Relaxed structures: P4/mmm TiAl(110) on Fm-3m Cu(111)

5 cells of TiAl(110) on 15 of Cu(111), with [1-1-2] along [3-41]; the film is strained by +2.6% and +0.1% in the plane and −1.3% along its normal. The learned potential PET-MAD placed the film on the substrate, for up to three pairs of terminations. DFT then relaxed up to 6 Å on each side of the interface, with the rest of the substrate held and the rest of the film rigid, and the same atoms of each slab alone.

The interface (30 Al, 90 Cu and 30 Ti atoms), relaxed in r2SCAN+rVV10:
150
Lattice="-2.5239 8.7432 0 -8.8338 -2.1858 0 0 0 35.84" pbc="T T F"
Cu -7.571 -1.462 6.876
Cu -8.833 0.724 6.876
Cu -6.309 0.724 6.876
Cu -3.785 0.724 6.876
Cu -1.261 0.724 6.876
Cu -10.095 2.909 6.876
Cu -7.571 2.909 6.876
Cu -5.047 2.909 6.876
Cu -2.523 2.909 6.876
Cu -8.833 5.095 6.876
Cu -6.309 5.095 6.876
Cu -3.785 5.095 6.876
Cu -7.571 7.281 6.876
Cu -5.047 7.281 6.876
Cu -2.523 7.281 6.876
Cu -8.834 -0.734 8.903
Cu -6.31 -0.734 8.903
Cu -3.786 -0.734 8.903
Cu -7.572 1.452 8.903
Cu -5.048 1.452 8.903
Cu -2.524 1.452 8.903
Cu -8.834 3.638 8.903
Cu -6.31 3.638 8.903
Cu -3.786 3.638 8.903
Cu -1.262 3.638 8.903
Cu -10.096 5.823 8.903
Cu -7.572 5.824 8.903
Cu -5.048 5.824 8.903
Cu -2.524 5.824 8.903
Cu -3.786 8.009 8.903
Cu -8.829 -2.184 10.936
Cu -7.567 0.002 10.936
Cu -5.043 0.002 10.936
Cu -2.519 0.002 10.936
Cu -8.829 2.188 10.936
Cu -6.305 2.188 10.936
Cu -3.781 2.188 10.936
Cu -1.257 2.188 10.936
Cu -10.091 4.374 10.936
Cu -7.567 4.374 10.936
Cu -5.043 4.374 10.936
Cu -2.519 4.374 10.936
Cu -8.829 6.559 10.936
Cu -6.305 6.559 10.936
Cu -3.781 6.559 10.936
Cu -8.821 5.072 12.949
Cu -5.05 7.272 12.947
Cu -2.523 7.281 12.949
Cu -7.573 -1.445 12.966
Cu -8.821 0.747 12.992
Cu -6.301 0.738 12.981
Cu -1.261 0.738 12.974
Cu -3.781 0.751 12.98
Cu -10.071 2.917 13.005
Cu -7.553 2.921 13.021
Cu -5.027 2.921 13.018
Cu -2.507 2.922 13
Cu -6.29 5.091 12.966
Cu -3.763 5.084 12.993
Cu -7.578 7.29 12.964
Cu -3.79 -0.705 14.948
Cu -10.074 5.802 14.916
Cu -7.574 5.795 14.941
Cu -3.806 7.995 14.948
Cu -8.845 -0.683 15.005
Cu -6.324 -0.711 15.021
Cu -5.014 5.799 14.996
Cu -2.497 5.844 15.022
Cu -7.556 1.453 15.06
Cu -5.056 1.454 15.057
Cu -2.52 1.466 15.055
Cu -8.807 3.644 15.123
Cu -3.752 3.629 15.107
Cu -1.252 3.645 15.066
Cu -6.279 3.661 15.08
Cu -11.335 6.528 16.817
Cu -6.334 6.558 16.849
Cu -8.836 6.534 16.941
Cu -2.49 -0.062 17.046
Cu -5.022 -0.089 17.106
Cu -3.857 2.095 17.148
Cu -8.807 2.152 17.13
Cu -6.339 2.18 17.123
Cu -2.448 4.452 17.114
Cu -3.806 6.592 17.075
Cu -7.618 -0.076 17.205
Cu -1.34 2.132 17.232
Cu -10.099 4.445 17.163
Cu -7.491 4.433 17.227
Cu -4.946 4.408 17.217
Ti -0.357 0.196 19.185
Ti -5.788 6.304 19.194
Al -3.27 0.457 19.27
Ti -6.124 0.662 19.265
Al -9.011 0.826 19.289
Ti -3.062 3.256 19.268
Al -5.978 3.475 19.284
Ti -8.877 3.639 19.28
Al -2.887 6.057 19.27
Al -8.741 6.517 19.302
Al -4.709 -0.905 21.17
Ti -7.622 -0.698 21.234
Al -1.691 1.716 21.19
Al -7.49 2.156 21.214
Al -4.458 4.782 21.19
Ti -7.36 5.009 21.238
Al -10.275 5.219 21.174
Ti -4.336 7.624 21.213
Ti -4.586 1.936 21.258
Ti -1.563 4.562 21.264
Ti -0.299 0.185 23.185
Al -3.199 0.406 23.159
Ti -6.106 0.622 23.191
Al -9.005 0.84 23.166
Ti -3.076 3.25 23.193
Al -5.976 3.473 23.165
Ti -8.876 3.691 23.192
Al -2.95 6.096 23.16
Ti -5.849 6.316 23.184
Al -8.753 6.529 23.152
Al -4.714 -0.902 25.113
Ti -7.617 -0.685 25.109
Al -1.685 1.721 25.113
Ti -4.588 1.938 25.109
Al -7.49 2.159 25.113
Ti -1.56 4.561 25.109
Al -4.462 4.781 25.113
Ti -7.365 4.998 25.109
Al -10.267 5.219 25.113
Ti -4.336 7.621 25.109
Ti -0.298 0.191 27.045
Ti -6.103 0.628 27.045
Ti -3.074 3.251 27.045
Ti -8.879 3.688 27.045
Ti -5.85 6.311 27.045
Al -3.201 0.411 27.085
Al -9.006 0.848 27.085
Al -5.977 3.471 27.085
Al -2.948 6.094 27.085
Al -8.753 6.531 27.085
Al -4.718 -0.902 28.996
Ti -7.623 -0.684 28.983
Al -1.689 1.721 28.996
Ti -4.595 1.939 28.983
Al -7.494 2.158 28.996
Ti -1.566 4.562 28.983
Al -4.465 4.781 28.996
Ti -7.371 4.999 28.983
Al -10.27 5.218 28.996
Ti -4.342 7.622 28.983

The strained slab of P4/mmm TiAl(110) alone (30 Al and 30 Ti atoms), relaxed in r2SCAN+rVV10:
60
Lattice="-2.5239 8.7432 0 -8.8338 -2.1858 0 0 0 23.04" pbc="T T F"
Ti -0.299 0.192 6.682
Al -3.2 0.412 6.659
Ti -6.103 0.63 6.682
Al -9.005 0.849 6.659
Ti -3.074 3.253 6.682
Al -5.976 3.472 6.659
Ti -8.88 3.69 6.682
Al -2.947 6.095 6.659
Ti -5.85 6.314 6.682
Al -8.752 6.532 6.659
Al -4.714 -0.899 8.553
Ti -7.616 -0.68 8.616
Al -1.685 1.724 8.553
Ti -4.587 1.943 8.616
Al -7.49 2.161 8.553
Ti -1.558 4.566 8.616
Al -4.461 4.784 8.553
Ti -7.363 5.003 8.616
Al -10.266 5.221 8.553
Ti -4.335 7.626 8.616
Al -3.198 0.413 10.542
Al -9.003 0.85 10.542
Al -5.975 3.473 10.542
Al -2.946 6.096 10.542
Al -8.751 6.533 10.542
Ti -0.296 0.194 10.557
Ti -6.101 0.631 10.558
Ti -3.072 3.254 10.557
Ti -8.877 3.691 10.557
Ti -5.848 6.314 10.557
Al -4.712 -0.898 12.486
Ti -7.614 -0.681 12.482
Al -1.683 1.725 12.486
Ti -4.586 1.942 12.482
Al -7.488 2.163 12.486
Ti -1.557 4.565 12.482
Al -4.459 4.785 12.486
Ti -7.362 5.002 12.482
Al -10.264 5.223 12.486
Ti -4.333 7.625 12.482
Ti -0.295 0.195 14.418
Ti -6.1 0.632 14.418
Ti -3.071 3.255 14.418
Ti -8.877 3.693 14.418
Ti -5.848 6.315 14.418
Al -3.198 0.415 14.458
Al -9.003 0.852 14.458
Al -5.975 3.475 14.458
Al -2.946 6.098 14.458
Al -8.751 6.535 14.458
Al -4.715 -0.898 16.369
Ti -7.621 -0.68 16.356
Al -1.686 1.725 16.369
Ti -4.592 1.943 16.356
Al -7.491 2.162 16.369
Ti -1.563 4.566 16.356
Al -4.463 4.785 16.369
Ti -7.368 5.003 16.356
Al -10.268 5.222 16.369
Ti -4.34 7.626 16.356
